Relaxed surfaces of MoWCo2B2 (Pmn21)

Miller indices refer to the conventional cell with roughly a = 3.2 Å, b = 5.7 Å, c = 6.6 Å. A slab's termination, or an adsorbate's site, needn't be the most stable one. Unless it was free, the lattice is the bulk crystal's, which may come from another functional.

A (120) slab (16 B, 16 Co, 8 Mo and 8 W atoms), relaxed in RPBE:
48
Lattice="6.6461 0 0 0 8.7046 0 0 0 22.4824" pbc="T T F"
B 5.828 3.651 7.502
B 4.154 8.034 7.492
Mo 4.519 5.769 7.706
W 5.439 1.385 7.752
Co 3.782 3.325 7.95
Co 6.21 7.67 7.937
Co 2.95 0.95 8.075
Co 0.373 5.303 8.065
B 0.903 0.52 8.432
Mo 1.149 2.86 8.444
B 2.419 4.878 8.435
W 2.178 7.218 8.461
B 5.808 6.182 9.549
B 4.139 1.839 9.559
W 5.497 3.837 9.791
Mo 4.471 8.179 9.796
Co 6.263 1.341 10.077
Co 3.706 5.687 10.07
Co 2.953 3.38 10.242
Co 0.37 7.732 10.227
W 2.152 0.905 10.564
Mo 1.164 5.259 10.555
B 0.841 2.903 10.765
B 2.479 7.257 10.769
B 4.164 4.273 11.717
B 5.802 8.624 11.713
Mo 4.487 1.917 11.927
W 5.475 6.271 11.918
Co 6.276 3.796 12.241
Co 3.693 8.149 12.256
Co 0.383 1.489 12.412
Co 2.94 5.835 12.405
W 2.174 3.339 12.691
Mo 1.147 7.702 12.686
B 2.485 0.994 12.933
B 0.816 5.338 12.923
B 5.742 2.298 14.047
Mo 4.472 4.316 14.038
B 4.226 6.656 14.05
W 5.501 8.663 14.021
Co 3.696 1.873 14.417
Co 6.273 6.226 14.407
Co 0.459 3.851 14.532
Co 2.887 8.21 14.545
W 2.116 5.791 14.731
Mo 1.196 1.407 14.776
B 2.505 3.525 14.981
B 0.831 7.847 14.99

A (120) slab with N added as an adsorbate (16 B, 16 Co, 8 Mo, 1 N and 8 W atoms), relaxed in RPBE with the first 26 atoms held:
49
Lattice="6.6461 0 0 0 8.7046 0 0 0 22.4824" pbc="T T F"
B 4.154 8.034 6.242
B 5.828 3.651 6.252
W 5.439 1.385 6.502
Mo 4.519 5.769 6.456
Co 3.782 3.325 6.7
Co 6.21 7.67 6.687
Co 2.95 0.95 6.825
Co 0.373 5.303 6.815
B 0.903 0.52 7.182
Mo 1.149 2.86 7.194
B 2.419 4.878 7.185
W 2.178 7.218 7.211
B 4.139 1.839 8.309
B 5.808 6.182 8.299
W 5.497 3.837 8.541
Mo 4.471 8.179 8.546
Co 6.263 1.341 8.827
Co 3.706 5.687 8.82
Co 2.953 3.38 8.992
Co 0.37 7.732 8.977
W 2.152 0.905 9.314
Mo 1.164 5.259 9.305
B 0.841 2.903 9.515
B 2.479 7.257 9.519
B 4.164 4.273 10.467
B 5.802 8.624 10.463
Mo 4.48 1.905 10.659
W 5.476 6.287 10.675
Co 6.28 3.784 11
Co 3.682 8.148 10.992
Co 0.391 1.461 11.184
Co 2.945 5.835 11.153
W 2.177 3.337 11.425
Mo 1.142 7.693 11.446
B 2.471 0.991 11.69
B 0.824 5.334 11.653
B 5.735 2.353 12.66
Mo 4.47 4.324 12.78
B 4.227 6.679 12.781
W 5.484 8.696 12.85
Co 3.673 1.892 13.145
Co 6.268 6.156 13.118
Co 0.48 3.831 13.282
Co 2.905 8.222 13.28
W 2.128 5.773 13.47
Mo 1.208 1.493 13.613
B 2.527 3.534 13.736
B 0.874 7.696 13.919
N 0.064 0.067 14.463

A (120) slab with N added as an adsorbate (16 B, 16 Co, 8 Mo, 1 N and 8 W atoms), relaxed in RPBE with the first 26 atoms held:
49
Lattice="6.6461 0 0 0 8.7046 0 0 0 22.4824" pbc="T T F"
B 4.154 8.034 6.242
B 5.828 3.651 6.252
W 5.439 1.385 6.502
Mo 4.519 5.769 6.456
Co 3.782 3.325 6.7
Co 6.21 7.67 6.687
Co 2.95 0.95 6.825
Co 0.373 5.303 6.815
B 0.903 0.52 7.182
Mo 1.149 2.86 7.194
B 2.419 4.878 7.185
W 2.178 7.218 7.211
B 4.139 1.839 8.309
B 5.808 6.182 8.299
W 5.497 3.837 8.541
Mo 4.471 8.179 8.546
Co 6.263 1.341 8.827
Co 3.706 5.687 8.82
Co 2.953 3.38 8.992
Co 0.37 7.732 8.977
W 2.152 0.905 9.314
Mo 1.164 5.259 9.305
B 0.841 2.903 9.515
B 2.479 7.257 9.519
B 4.164 4.273 10.467
B 5.802 8.624 10.463
Mo 4.484 1.916 10.668
W 5.481 6.273 10.653
Co 6.276 3.798 10.999
Co 3.691 8.139 11.01
Co 0.387 1.484 11.156
Co 2.94 5.831 11.158
W 2.17 3.328 11.429
Mo 1.149 7.699 11.454
B 2.484 0.977 11.71
B 0.843 5.346 11.662
B 4.17 6.68 12.698
B 5.741 2.306 12.761
Mo 4.46 4.297 12.777
W 5.522 8.681 12.769
Co 6.205 6.175 13.087
Co 3.694 1.881 13.158
Co 0.468 3.856 13.289
Co 2.949 8.26 13.34
Mo 1.181 1.504 13.547
W 2.115 5.767 13.551
B 2.508 3.502 13.741
B 0.663 7.846 13.907
N 1.822 7.413 14.636
